Relaxed point defects in Rb2PdGeO4 (P42/n)

Each is one defect in a periodic cell, named by the atoms that it adds and removes. Nearby atoms may have rearranged, and its site needn't be the most stable one. Unless it was free, the lattice is the bulk crystal's, which may come from another functional.

One Pd vacancy (Ge16O64Pd15Rb32, charge -2), loosely relaxed in r2SCAN:
127
Lattice="0 0 12.3563 14.7619 0 0 0 14.7619 0" pbc="T T T"
Pd 7.381 7.38 -0.001
O 12.913 2.497 0.211
Pd 11.184 3.538 0.338
O 10.084 1.8 0.407
O 9.425 4.612 0.387
O 12.24 5.314 0.41
O 5.543 7.492 0.948
O 7.644 9.18 0.949
Rb 2.586 7.061 1.054
Ge 5.822 9.283 1.078
Rb 7.032 12.281 1.056
Rb 4.673 0.41 1.245
Rb 0.276 10.048 1.19
Ge 1.382 13.065 1.339
O 14.379 12.869 1.423
O 1.936 14.741 1.44
Rb 12.451 0.119 1.658
Rb 0.46 2.37 1.698
Ge 9.329 1.406 1.943
Ge 13.007 5.764 1.927
Rb 7.085 4.63 1.975
Rb 10.002 6.977 1.987
O 13.063 7.593 1.984
O 9.169 14.356 2.05
O 7.538 1.729 2.059
O 0.035 5.543 2.085
O 5.473 10.028 2.629
Pd 3.688 11.087 2.724
O 2.684 9.312 2.76
O 1.937 12.08 2.754
O 4.744 12.827 2.761
Pd 0.023 7.35 3.097
Pd 7.447 14.709 3.117
O 12.876 2.564 3.387
Pd 11.125 3.625 3.446
O 12.144 5.374 3.425
O 10.115 1.874 3.454
O 9.354 4.707 3.57
Rb 4.827 7.707 4.146
O 0.027 9.155 4.128
O 5.729 0.299 4.195
O 1.737 7.089 4.206
Rb 7.763 10.051 4.17
Rb 14.362 12.096 4.241
O 7.35 12.919 4.166
Rb 2.552 14.439 4.249
Ge 1.822 8.917 4.252
Ge 5.562 13.244 4.267
Ge 13.27 1.787 4.919
O 0.323 1.689 5.048
Rb 14.53 4.74 5.021
Rb 10.153 14.334 5.029
O 12.99 0.005 5.098
Rb 7.71 2.499 5.054
Ge 8.92 5.514 5.073
O 7.098 5.642 5.11
Rb 12.149 7.712 5.054
O 9.205 7.306 5.185
O 2.596 9.348 5.775
O 5.434 10.068 5.771
Pd 3.673 11.101 5.825
O 4.75 12.857 5.781
O 1.931 12.109 5.949
Pd 0 0 6.176
Pd 7.381 7.38 6.179
O 12.831 2.652 6.404
Pd 11.089 3.66 6.531
O 10.012 1.905 6.573
O 9.328 4.693 6.585
O 12.165 5.413 6.58
O 5.556 7.455 7.172
O 7.663 9.118 7.247
Rb 4.608 0.426 7.327
Rb 2.613 7.049 7.301
Ge 5.841 9.248 7.283
Rb 0.231 10.021 7.333
Rb 7.053 12.26 7.3
O 14.439 13.072 7.304
O 1.772 14.756 7.254
Ge 1.492 12.974 7.434
Rb 12.21 0.321 8.106
Ge 9.201 1.517 8.088
Rb 0.4 2.664 8.112
Ge 12.94 5.845 8.103
O 13.025 7.672 8.148
O 7.413 1.842 8.189
Rb 7 4.71 8.186
O 14.735 5.606 8.226
Rb 9.936 7.053 8.21
O 9.033 14.461 8.158
O 5.407 10.054 8.786
O 2.617 9.387 8.929
Pd 3.637 11.136 8.908
O 4.647 12.887 8.901
O 1.885 12.198 8.966
Pd 7.316 0.051 9.237
Pd 14.739 7.411 9.257
O 10.019 1.933 9.594
O 12.827 2.681 9.6
Pd 11.075 3.673 9.631
O 12.079 5.449 9.595
O 9.29 4.732 9.726
O 5.594 0.404 10.305
O 14.727 9.218 10.27
O 7.225 13.031 10.295
O 1.699 7.168 10.371
Rb 4.76 7.784 10.369
Ge 1.755 8.997 10.428
Rb 7.678 10.13 10.38
Ge 5.434 13.354 10.412
Rb 14.302 12.391 10.658
Rb 2.312 14.642 10.698
O 12.826 0.02 10.913
O 0.384 1.891 10.931
Ge 13.38 1.695 11.015
Rb 10.09 14.35 11.111
Rb 14.486 4.713 11.165
Rb 7.732 2.479 11.299
Ge 8.941 5.477 11.278
Rb 12.177 7.7 11.302
O 7.119 5.58 11.407
O 9.22 7.268 11.407
O 2.522 9.446 11.944
O 4.68 12.96 11.948
O 5.338 10.148 11.969
Pd 3.579 11.222 12.017
O 1.85 12.264 12.144

One interstitial Rb atom (Ge16O64Pd16Rb33, charge +1), relaxed in r2SCAN:
129
Lattice="0 0 12.3563 14.7619 0 0 0 14.7619 0" pbc="T T T"
Pd 7.507 7.53 0.085
O 12.833 2.678 0.35
Pd 11.069 3.667 0.416
O 9.298 4.673 0.425
O 12.081 5.444 0.416
O 10.043 1.9 0.469
Rb 10.383 9.626 0.756
O 5.682 7.563 1.034
Rb 0.37 9.927 1.022
Rb 7.006 12.374 1.038
O 14.431 13.011 1.018
O 1.776 14.699 0.977
Rb 4.669 0.448 1.082
Rb 2.686 7.01 1.1
O 7.749 9.31 1.136
Ge 5.9 9.355 1.137
Ge 1.493 12.914 1.089
Rb 0.4 2.671 1.946
Ge 12.854 5.886 1.935
Rb 12.255 0.296 1.999
Ge 9.253 1.48 1.986
Rb 6.95 4.66 2.025
O 14.643 5.654 2.011
O 12.872 7.725 1.987
O 9.103 14.423 2.02
O 7.472 1.807 2.094
Rb 9.819 6.735 2.25
O 1.888 12.12 2.61
O 2.686 9.339 2.684
O 5.457 10.116 2.652
Pd 3.667 11.117 2.663
O 4.646 12.892 2.687
Pd 14.676 7.456 3.029
Pd 7.375 14.759 3.099
O 12.043 5.434 3.447
O 10.116 1.848 3.489
O 12.87 2.661 3.503
Pd 11.072 3.63 3.521
O 9.236 4.55 3.669
O 0.022 9.255 4.044
O 1.643 7.123 4.063
O 7.275 12.949 4.097
Rb 2.495 14.477 4.144
O 5.646 0.323 4.162
Rb 4.836 7.741 4.153
Ge 1.809 8.938 4.169
Rb 7.732 10.104 4.249
Rb 14.342 12.127 4.165
Ge 5.489 13.268 4.198
Ge 13.265 1.85 5.018
Rb 14.485 4.858 5.028
O 12.957 0.065 5.123
O 0.321 1.719 5.073
Rb 12.107 7.757 5.117
Rb 10.06 14.345 5.114
Rb 7.649 2.451 5.151
Ge 8.866 5.427 5.156
O 7.054 5.587 5.196
O 9.189 7.218 5.18
O 2.617 9.302 5.69
Pd 3.655 11.078 5.743
O 4.683 12.854 5.707
O 5.422 10.077 5.775
O 1.895 12.078 5.766
Pd 7.372 7.359 6.185
Pd 14.758 14.76 6.155
O 12.862 2.681 6.527
O 10.063 1.905 6.646
Pd 11.097 3.667 6.605
O 12.139 5.434 6.608
O 9.319 4.653 6.674
Rb 2.702 6.976 7.244
O 5.566 7.458 7.181
O 7.674 9.125 7.208
Rb 0.302 9.905 7.245
Rb 7.025 12.297 7.224
O 14.441 13.036 7.236
O 1.797 14.695 7.178
Rb 4.674 0.43 7.252
Ge 5.852 9.245 7.274
Ge 1.499 12.908 7.279
Rb 0.416 2.638 8.144
Ge 12.984 5.829 8.099
Rb 9.974 7.077 8.147
Rb 12.232 0.296 8.153
Ge 9.238 1.543 8.158
O 0.01 5.54 8.203
O 13.11 7.65 8.156
O 9.107 14.486 8.237
O 7.45 1.845 8.253
Rb 7.001 4.738 8.252
O 2.703 9.308 8.848
O 5.448 10.051 8.786
Pd 3.68 11.084 8.827
O 1.908 12.102 8.791
O 4.668 12.858 8.856
Pd 0.083 7.346 9.222
Pd 7.357 0.04 9.267
O 12.169 5.431 9.62
O 10.038 1.99 9.672
O 12.825 2.639 9.676
Pd 11.094 3.723 9.679
O 9.371 4.859 9.783
Rb 7.708 10.158 10.226
O 5.607 0.35 10.302
O 1.803 7.059 10.314
O 0.107 9.145 10.268
Rb 14.37 12.092 10.315
O 7.272 12.993 10.279
Rb 2.486 14.488 10.307
Rb 4.919 7.714 10.381
Ge 1.903 8.882 10.366
Ge 5.482 13.296 10.365
Rb 12.333 7.651 11.144
Ge 13.225 1.843 11.195
Rb 10.041 14.409 11.223
O 12.926 0.056 11.302
O 0.283 1.72 11.253
Rb 7.724 2.583 11.289
Rb 14.52 4.8 11.266
Ge 8.997 5.622 11.319
O 7.191 5.854 11.347
O 9.388 7.406 11.552
O 2.716 9.3 11.873
Pd 3.699 11.103 11.92
O 1.915 12.064 11.948
O 4.673 12.901 11.88
O 5.508 10.151 11.966
Pd 14.733 14.75 12.315

O in place of one Rb atom (Ge16O65Pd16Rb31, charge -1), loosely relaxed in r2SCAN:
128
Lattice="0 0 12.3563 14.7619 0 0 0 14.7619 0" pbc="T T T"
Pd 0.057 0.009 0.065
O 9.232 4.639 0.419
O 10.002 1.857 0.473
O 12.808 2.717 0.463
Pd 11.004 3.657 0.479
O 11.946 5.448 0.597
Rb 2.716 7.153 0.849
O 0.042 7.544 0.828
O 5.655 7.525 1.003
O 7.798 9.142 1.015
O 1.864 14.637 1.037
Rb 4.718 0.448 1.115
Ge 5.983 9.305 1.084
Rb 7.153 12.293 1.089
Ge 1.581 12.822 1.086
O 14.531 13.007 1.052
Rb 12.22 0.312 2.03
Ge 9.17 1.44 1.968
Rb 6.909 4.692 1.955
O 9.024 14.386 2.006
O 7.388 1.765 2.086
Rb 0.343 2.672 2.099
Rb 9.771 7.086 2.085
Ge 12.65 5.775 2.175
O 14.41 5.445 2.37
O 12.682 7.586 2.37
O 2.958 9.345 2.56
O 5.637 10.146 2.594
Pd 3.842 11.136 2.621
O 2.055 12.099 2.618
O 4.772 12.935 2.737
Pd 14.671 7.44 2.778
Pd 7.357 14.745 3.166
O 9.989 1.793 3.493
O 12.717 2.657 3.59
Pd 10.899 3.595 3.593
O 9.111 4.599 3.618
O 11.794 5.378 3.674
O 1.692 7.157 3.691
O 0.099 9.248 3.697
Ge 1.88 8.972 3.891
Rb 14.376 12.024 3.894
Rb 4.898 7.734 4.056
Rb 2.5 14.45 4.122
O 7.322 12.962 4.23
O 5.68 0.323 4.322
Rb 7.827 10.086 4.251
Ge 5.531 13.264 4.297
O 0.246 1.747 5.056
Ge 13.186 1.86 5.087
Ge 8.816 5.477 5.118
O 12.897 0.074 5.186
Rb 7.648 2.481 5.169
Rb 14.355 4.885 5.185
O 9.124 7.266 5.157
Rb 11.972 7.748 5.201
Rb 10.043 14.308 5.153
O 7.002 5.622 5.253
O 2.529 9.289 5.504
O 5.384 10.035 5.744
Pd 3.616 11.044 5.704
O 1.87 12.074 5.749
O 4.677 12.806 5.768
Pd 14.736 0.007 6.133
Pd 7.356 7.391 6.223
O 10.066 1.905 6.623
O 12.838 2.696 6.61
O 9.287 4.683 6.627
Pd 11.06 3.687 6.651
O 12.054 5.452 6.741
Rb 0.284 9.945 7.148
O 1.802 14.71 7.114
Rb 2.731 7.063 7.186
O 7.682 9.186 7.182
O 14.435 13.062 7.227
Rb 4.691 0.425 7.265
O 5.578 7.504 7.271
Ge 5.861 9.296 7.28
Rb 7.074 12.286 7.286
Ge 1.487 12.927 7.258
Ge 9.293 1.522 8.155
Rb 0.406 2.688 8.231
O 14.703 5.523 8.226
Ge 12.919 5.855 8.227
O 13.064 7.668 8.156
O 9.153 14.463 8.202
Rb 12.31 0.3 8.266
O 7.508 1.838 8.264
Rb 6.991 4.729 8.251
Rb 9.942 7.075 8.31
O 2.765 9.404 8.694
O 5.516 10.168 8.77
Pd 3.726 11.169 8.795
O 1.93 12.158 8.777
O 4.705 12.947 8.924
Pd 0.086 7.386 9.141
Pd 7.427 0.032 9.271
O 10.137 1.919 9.658
Pd 11.127 3.698 9.74
O 12.897 2.678 9.789
O 9.343 4.696 9.76
O 12.119 5.479 9.76
O 0.169 9.228 10.015
O 1.878 7.15 10.11
Ge 1.944 8.972 10.221
Rb 4.934 7.758 10.302
Rb 7.862 10.095 10.326
O 7.353 12.989 10.279
Rb 2.518 14.48 10.34
O 5.721 0.377 10.363
Ge 5.573 13.322 10.42
Rb 14.438 11.93 10.562
Ge 13.295 1.905 11.323
Rb 7.707 2.531 11.272
Ge 8.931 5.516 11.264
O 7.106 5.675 11.263
O 9.252 7.293 11.344
Rb 10.114 14.351 11.251
O 12.995 0.118 11.42
O 0.346 1.796 11.422
Rb 14.445 5.065 11.524
Rb 12.517 7.982 11.64
O 2.846 9.37 11.669
O 5.588 10.143 11.932
Pd 3.808 11.13 11.872
O 2.057 12.13 11.892
O 4.815 12.917 11.952
Pd 7.441 7.411 12.322

O in place of one Rb atom (Ge16O65Pd16Rb31, charge -3), loosely relaxed in r2SCAN:
128
Lattice="0 0 12.3563 14.7619 0 0 0 14.7619 0" pbc="T T T"
Pd 7.34 7.367 0.025
Pd 14.378 14.518 0.078
O 12.555 2.511 0.288
Pd 10.915 3.637 0.398
O 9.183 4.726 0.406
O 9.821 1.909 0.461
O 12 5.409 0.482
O 14.339 12.605 0.615
O 2.784 14.446 0.775
Rb 5.148 0.398 0.94
Rb 0.383 10.08 1.028
Rb 2.526 7.01 1.108
O 5.546 7.406 1.077
Ge 1.583 13.174 1.06
O 7.675 9.044 1.163
Ge 5.846 9.201 1.182
Rb 7.069 12.189 1.212
O 0.442 14.468 1.905
Rb 6.902 4.672 2.011
O 14.574 5.753 2.019
Ge 12.78 5.926 1.975
Rb 9.826 7.125 2.021
O 12.822 7.761 2.003
Ge 9.223 1.49 2.06
O 9.102 14.437 2.161
Rb 12.497 0.589 2.285
O 7.454 1.807 2.295
O 1.933 12.136 2.525
Pd 3.66 11.132 2.64
O 2.655 9.351 2.693
O 5.449 10.024 2.681
O 4.751 12.861 2.739
Pd 14.609 7.53 3.029
Pd 7.398 14.74 3.275
O 10.122 1.955 3.511
O 9.212 4.743 3.527
O 11.963 5.573 3.508
Pd 11.039 3.776 3.556
Rb 2.476 0.083 3.678
O 12.86 2.9 3.706
Rb 14.435 12.401 3.912
O 1.585 7.165 4.068
O 14.739 9.318 4.098
Rb 4.748 7.732 4.191
Ge 1.758 8.982 4.167
Rb 7.735 10.034 4.227
O 7.289 12.909 4.225
Ge 5.481 13.236 4.288
O 5.687 0.288 4.359
Rb 14.573 4.913 4.921
Ge 8.83 5.559 5.037
O 7.007 5.669 5.123
O 9.117 7.351 5.136
Rb 12.082 7.851 5.108
Rb 10.156 14.42 5.122
O 12.984 0.265 5.24
Ge 13.289 2.051 5.187
Rb 7.681 2.541 5.167
O 0.333 1.953 5.334
O 2.589 9.282 5.696
O 1.932 12.061 5.717
O 5.427 10.002 5.844
Pd 3.663 11.035 5.76
O 4.719 12.77 5.801
Pd 0.057 0.116 6.188
Pd 7.339 7.386 6.209
O 10.062 2.01 6.626
Pd 11.061 3.792 6.624
O 9.264 4.762 6.552
O 12.089 5.556 6.644
O 12.826 2.842 6.704
O 14.506 13.083 7.143
O 1.874 14.734 7.14
Rb 4.662 0.374 7.235
Rb 0.288 9.988 7.234
Rb 7.1 12.222 7.225
Ge 1.563 12.951 7.2
Rb 2.626 7.025 7.291
O 5.562 7.429 7.282
O 7.679 9.099 7.293
Ge 5.854 9.223 7.369
Rb 12.26 0.288 8.144
Ge 9.28 1.547 8.131
O 9.167 14.488 8.081
O 7.491 1.848 8.232
Rb 6.968 4.735 8.195
O 14.728 5.576 8.232
Ge 12.943 5.871 8.155
Rb 9.933 7.064 8.203
O 13.054 7.694 8.244
Rb 0.407 2.701 8.272
O 1.961 12.144 8.717
Pd 3.699 11.099 8.842
O 4.732 12.844 8.844
O 2.674 9.343 8.871
O 5.469 10.035 8.876
Pd 7.445 14.756 9.186
Pd 0.03 7.36 9.292
O 10.069 1.928 9.666
O 12.833 2.689 9.708
Pd 11.082 3.7 9.693
O 9.287 4.743 9.734
O 12.099 5.458 9.657
O 7.393 12.932 10.139
O 5.762 0.285 10.299
O 1.795 7.084 10.308
O 0.076 9.158 10.289
Rb 14.416 12.089 10.261
Ge 5.598 13.224 10.336
Rb 4.821 7.689 10.401
Ge 1.869 8.915 10.391
Rb 7.766 10.061 10.42
Rb 2.457 14.488 10.468
O 12.85 14.704 10.893
Ge 13.152 1.714 11.167
Rb 7.661 2.53 11.206
Ge 8.842 5.546 11.236
O 7.017 5.682 11.226
O 9.147 7.333 11.343
Rb 12.17 7.755 11.312
Rb 10.096 14.353 11.328
O 0.15 1.634 11.436
Rb 14.419 4.608 11.554
O 2.68 9.296 11.897
Pd 3.715 11.09 11.95
O 4.945 12.739 11.874
O 5.484 9.997 12.012
O 1.958 12.05 11.951

O in place of one Pd atom (Ge16O65Pd15Rb32, charge -2), loosely relaxed in r2SCAN:
128
Lattice="0 0 12.3563 14.7619 0 0 0 14.7619 0" pbc="T T T"
O 12.975 2.506 0.228
Pd 11.237 3.541 0.347
O 10.142 1.801 0.412
O 9.468 4.595 0.403
O 12.27 5.325 0.428
O 5.564 7.48 0.911
O 7.657 9.169 0.891
Ge 5.838 9.273 1.046
Rb 6.99 12.284 1.04
Rb 2.628 7.041 1.066
Rb 4.583 0.407 1.231
Rb 0.256 9.973 1.21
Ge 1.305 12.999 1.368
O 1.843 14.681 1.442
O 14.327 12.701 1.537
Rb 12.527 0.088 1.66
Rb 0.507 2.401 1.763
Ge 9.36 1.419 1.939
O 7.565 1.745 2.024
Rb 7.095 4.628 1.969
Ge 13.029 5.765 1.952
Rb 10.017 6.972 1.989
O 13.107 7.59 2.007
O 9.184 14.369 2.036
O 0.054 5.522 2.128
O 5.503 10.016 2.603
Pd 3.707 11.071 2.714
O 2.713 9.286 2.757
O 1.954 12.043 2.772
O 4.743 12.825 2.753
Pd 0.055 7.334 3.134
Pd 7.45 14.729 3.081
O 12.875 2.583 3.392
O 12.144 5.388 3.44
O 10.117 1.888 3.464
Pd 11.125 3.639 3.462
O 9.353 4.718 3.58
O 5.723 0.326 4.145
Rb 4.86 7.709 4.14
O 1.775 7.081 4.24
O 0.065 9.14 4.156
Rb 7.775 10.081 4.167
O 7.352 12.95 4.15
Ge 5.564 13.272 4.248
Rb 2.536 14.424 4.228
Ge 1.862 8.91 4.259
Rb 14.364 12.061 4.282
Ge 13.269 1.801 4.921
Rb 10.155 14.325 4.998
O 12.991 0.02 5.099
O 0.322 1.71 5.05
Rb 7.716 2.491 5.063
Rb 14.521 4.756 5.054
Ge 8.918 5.511 5.089
O 7.098 5.654 5.119
Rb 12.147 7.721 5.07
O 9.218 7.299 5.217
O 2.638 9.365 5.775
O 5.462 10.1 5.763
Pd 3.697 11.129 5.816
O 4.758 12.897 5.771
O 1.949 12.125 5.952
Pd 0.004 0.014 6.174
Pd 7.386 7.388 6.19
O 12.824 2.657 6.411
Pd 11.07 3.642 6.545
O 10.009 1.872 6.595
O 9.305 4.667 6.595
O 12.123 5.405 6.586
O 5.553 7.476 7.159
O 1.773 0.009 7.253
Rb 2.629 7.045 7.287
O 7.668 9.127 7.256
Ge 5.846 9.266 7.274
Rb 0.266 10.022 7.295
Rb 7.046 12.28 7.299
O 14.446 13.08 7.297
Rb 4.593 0.451 7.355
Ge 1.498 12.989 7.435
Rb 12.218 0.337 8.075
Ge 9.207 1.486 8.117
Rb 0.444 2.732 8.078
Ge 12.919 5.837 8.098
O 12.971 7.668 8.146
O 7.424 1.835 8.224
Rb 7.017 4.695 8.221
O 14.721 5.64 8.166
Rb 9.927 7.039 8.23
O 9.015 14.435 8.192
O 5.403 10.064 8.778
O 2.616 9.392 8.919
Pd 3.632 11.142 8.895
O 4.637 12.892 8.89
O 1.882 12.201 8.964
Pd 14.719 7.432 9.207
Pd 7.296 0.043 9.266
O 10.058 1.88 9.613
O 12.898 2.606 9.623
O 12.121 5.4 9.612
Pd 11.133 3.609 9.657
O 9.351 4.678 9.739
O 14.72 9.229 10.24
O 5.572 0.405 10.323
O 1.676 7.167 10.317
Rb 4.754 7.79 10.349
O 7.184 13.03 10.328
Ge 1.748 8.989 10.409
Rb 7.676 10.143 10.365
Ge 5.387 13.358 10.419
Rb 14.278 12.218 10.594
Rb 2.153 14.657 10.762
O 12.677 14.756 10.817
O 0.576 2.291 10.889
Ge 13.632 1.816 11.07
Rb 14.579 4.903 11.199
Rb 9.99 14.306 11.176
Rb 7.74 2.469 11.32
Ge 8.986 5.438 11.281
Rb 12.162 7.694 11.292
O 7.164 5.54 11.397
O 9.251 7.233 11.39
O 14.025 0.03 11.578
O 2.512 9.401 11.936
O 4.608 12.955 11.941
O 5.324 10.147 11.953
Pd 3.538 11.194 12.014
O 1.785 12.192 12.173
Pd 7.405 7.358 12.321

O in place of one Pd atom (Ge16O65Pd15Rb32, charge -4), loosely relaxed in r2SCAN:
128
Lattice="0 0 12.3563 14.7619 0 0 0 14.7619 0" pbc="T T T"
Pd 7.073 7.223 0.132
O 13.273 2.722 0.295
O 10.02 1.159 0.423
O 12.332 6.202 0.456
O 8.662 4.105 0.573
O 1.966 0.001 0.897
O 14.535 13.186 1.014
Rb 4.916 0.388 1.1
Ge 1.585 12.995 1.092
Ge 6.158 9.282 1.229
Rb 0.336 9.945 1.204
Rb 7.184 12.369 1.167
Rb 2.804 7.115 1.268
O 7.881 9.757 1.38
Rb 9.745 6.465 1.453
O 5.562 7.561 1.521
Rb 12.394 0.531 1.798
Ge 9.297 1.245 1.978
Rb 0.519 2.909 1.995
Ge 12.954 6.249 2.058
O 7.52 1.586 2.224
Rb 6.703 4.613 2.32
O 14.726 5.831 2.276
O 13.125 8.007 2.534
O 9.145 14.246 2.517
O 1.935 12.231 2.64
O 5.486 10.179 2.672
Pd 3.733 11.152 2.715
O 2.678 9.408 2.843
O 4.733 12.922 2.784
O 10.239 1.892 3.362
Pd 11.148 3.709 3.422
O 12.044 5.549 3.423
Pd 0.097 7.54 3.418
Pd 7.398 14.683 3.388
O 12.974 2.74 3.508
O 9.339 4.649 3.509
Rb 2.574 14.546 4.146
Rb 4.926 7.832 4.174
Rb 7.859 10.09 4.161
Rb 14.416 12.155 4.187
O 5.58 0.346 4.319
Ge 5.483 13.28 4.348
O 1.893 7.146 4.368
Ge 1.985 8.971 4.407
O 0.207 9.313 4.469
O 7.248 12.926 4.46
Ge 13.359 1.904 5.004
Rb 7.955 2.467 4.993
Ge 8.961 5.505 4.997
O 7.137 5.617 5.045
O 13.089 0.115 5.144
O 0.423 1.784 5.071
Rb 14.392 4.941 5.127
Rb 11.96 7.851 5.142
Rb 10.269 14.275 5.081
O 9.231 7.273 5.227
O 1.906 12.063 5.832
O 4.601 12.936 5.832
O 2.819 9.321 5.914
O 5.522 10.218 5.876
Pd 3.719 11.129 5.858
Pd 7.379 7.348 6.131
Pd 0.114 0.072 6.175
O 12.952 2.726 6.519
Pd 11.137 3.659 6.547
O 9.346 4.593 6.472
O 10.191 1.831 6.581
O 12.075 5.478 6.615
O 5.511 7.473 7
O 7.684 9.053 7.236
O 1.926 14.737 7.177
Rb 4.853 0.407 7.345
Ge 5.87 9.214 7.297
Rb 0.344 9.955 7.318
Rb 7.179 12.122 7.251
Ge 1.584 12.959 7.32
O 14.526 13.138 7.288
Rb 2.727 6.981 7.389
Rb 6.799 4.245 7.626
Ge 9.37 1.361 8.069
O 7.573 1.546 8.085
O 9.322 14.29 8.129
Rb 12.423 0.395 8.188
Rb 0.467 2.809 8.199
Ge 12.78 5.907 8.173
Rb 9.653 6.843 8.21
O 12.891 7.731 8.235
O 14.568 5.635 8.314
O 1.995 12.168 8.835
O 2.635 9.325 8.949
O 5.45 9.925 8.854
Pd 3.726 11.031 8.896
O 4.817 12.727 8.889
Pd 7.549 14.563 9.183
Pd 14.642 7.45 9.3
O 10.2 1.765 9.572
O 9.061 4.418 9.62
O 11.853 5.492 9.617
O 12.866 2.778 9.676
Pd 10.973 3.646 9.658
O 6.494 5.638 9.752
O 5.832 0.158 10.258
O 0.013 9.272 10.294
O 7.46 12.792 10.266
Rb 2.736 14.457 10.339
O 1.605 7.111 10.35
Rb 4.786 7.647 10.409
Ge 1.792 8.918 10.45
Rb 14.453 12.15 10.382
Ge 5.675 13.108 10.391
Ge 7.994 5.457 10.622
Rb 7.747 9.787 10.554
O 0.5 1.656 10.894
Rb 11.548 7.878 10.987
Rb 10.335 14.066 10.992
Ge 13.441 1.934 11.125
O 8.754 7.02 11.066
O 13.12 0.121 11.179
Rb 7.946 2.141 11.259
Rb 14.232 5.034 11.353
O 4.844 12.792 11.908
O 2.583 9.308 11.969
Pd 3.75 11.033 12.01
O 1.986 12.091 11.985
O 7.455 4.592 12.149
O 5.455 9.981 12.065
Pd 0.164 0.067 12.173

O in place of one Ge atom (Ge15O65Pd16Rb32, charge -2), loosely relaxed in r2SCAN:
128
Lattice="0 0 12.3563 14.7619 0 0 0 14.7619 0" pbc="T T T"
Pd 14.712 14.627 0.284
O 12.821 2.572 0.359
Pd 11.095 3.612 0.389
O 9.337 4.656 0.36
O 12.15 5.383 0.423
O 9.995 1.882 0.466
O 5.669 7.369 0.943
O 7.826 8.997 0.981
Rb 2.625 6.981 1.079
Ge 6.012 9.149 1.096
Rb 0.404 10.258 1.076
Rb 7.081 12.264 1.08
Rb 4.29 0.177 1.161
O 13.948 13.035 1.168
O 2.124 12.769 1.345
O 1.495 0.252 1.421
Rb 6.975 4.704 1.923
Ge 12.902 5.866 1.938
Rb 9.926 7.082 1.94
O 12.996 7.691 1.938
Rb 12.167 0.297 2.048
Ge 9.195 1.531 1.994
Rb 0.353 2.696 1.997
O 7.406 1.831 2.077
O 14.688 5.614 2.088
O 9.068 14.478 2.107
O 2.137 11.922 2.455
O 5.642 9.893 2.647
O 2.783 9.219 2.73
Pd 3.853 10.968 2.66
O 4.834 12.747 2.739
Pd 14.727 7.449 3.032
Pd 7.322 0.043 3.127
O 12.033 5.512 3.443
O 9.986 2.007 3.504
Pd 11.007 3.76 3.501
O 9.237 4.821 3.525
O 12.764 2.739 3.56
Rb 14.398 12.328 3.798
O 0.063 9.283 4.002
Rb 2.398 14.405 3.992
O 5.568 0.334 4.175
O 1.638 7.107 4.186
Rb 4.837 7.686 4.195
Ge 1.829 8.922 4.19
O 7.318 13.043 4.238
Rb 7.81 10.116 4.283
Ge 5.514 13.277 4.272
O 0.251 1.811 5.103
Ge 13.194 1.922 5.058
Rb 7.656 2.561 5.131
Rb 14.468 4.879 5.053
Ge 8.847 5.59 5.058
Rb 12.092 7.806 5.057
Rb 10.042 14.397 5.085
O 12.899 0.138 5.152
O 7.03 5.708 5.158
O 9.152 7.376 5.2
O 2.591 9.335 5.726
O 5.41 10.081 5.811
Pd 3.639 11.096 5.766
O 1.881 12.099 5.765
O 4.684 12.856 5.765
Pd 14.723 0.051 6.129
Pd 7.351 7.429 6.234
O 9.278 4.732 6.542
O 10.031 1.964 6.615
O 12.812 2.742 6.584
Pd 11.053 3.734 6.587
O 12.093 5.501 6.612
O 1.771 14.739 7.126
O 5.545 7.489 7.247
Rb 7.051 12.272 7.25
O 14.413 13.088 7.193
Rb 4.598 0.414 7.287
Rb 2.631 7.029 7.26
O 7.646 9.172 7.285
Ge 5.82 9.282 7.333
Rb 0.238 10.003 7.262
Ge 1.464 12.957 7.264
Ge 9.277 1.513 8.139
Ge 12.931 5.854 8.123
O 9.116 14.457 8.12
Rb 12.284 0.259 8.231
Rb 0.417 2.634 8.179
Rb 7.004 4.71 8.212
O 14.724 5.584 8.179
Rb 9.937 7.044 8.208
O 13.019 7.676 8.213
O 7.494 1.842 8.266
O 5.413 10.089 8.841
O 1.862 12.164 8.789
O 2.641 9.357 8.864
Pd 3.633 11.127 8.85
O 4.643 12.882 8.868
Pd 7.4 0.004 9.219
Pd 0.014 7.372 9.245
O 10.141 1.846 9.645
O 12.144 5.391 9.636
Pd 11.17 3.599 9.682
O 9.382 4.617 9.671
O 12.939 2.58 9.763
O 7.312 12.939 10.183
O 5.688 0.318 10.303
O 1.766 7.071 10.266
O 0.062 9.156 10.297
Rb 7.802 10.066 10.32
Rb 4.847 7.711 10.352
Ge 1.853 8.896 10.383
Ge 5.53 13.266 10.351
Rb 14.357 12.173 10.641
Rb 2.404 14.367 10.611
Ge 8.964 5.431 11.173
O 7.137 5.566 11.179
O 9.26 7.223 11.227
O 12.962 14.703 11.217
O 0.401 1.686 11.345
Ge 13.367 1.688 11.257
Rb 7.665 2.443 11.294
Rb 14.466 4.723 11.253
Rb 12.193 7.754 11.285
Rb 10.148 14.334 11.293
O 2.719 9.233 11.876
Pd 3.764 11.013 11.927
O 4.801 12.804 11.874
O 5.584 10.026 11.985
O 2.092 11.933 11.996
Pd 7.457 7.301 12.243
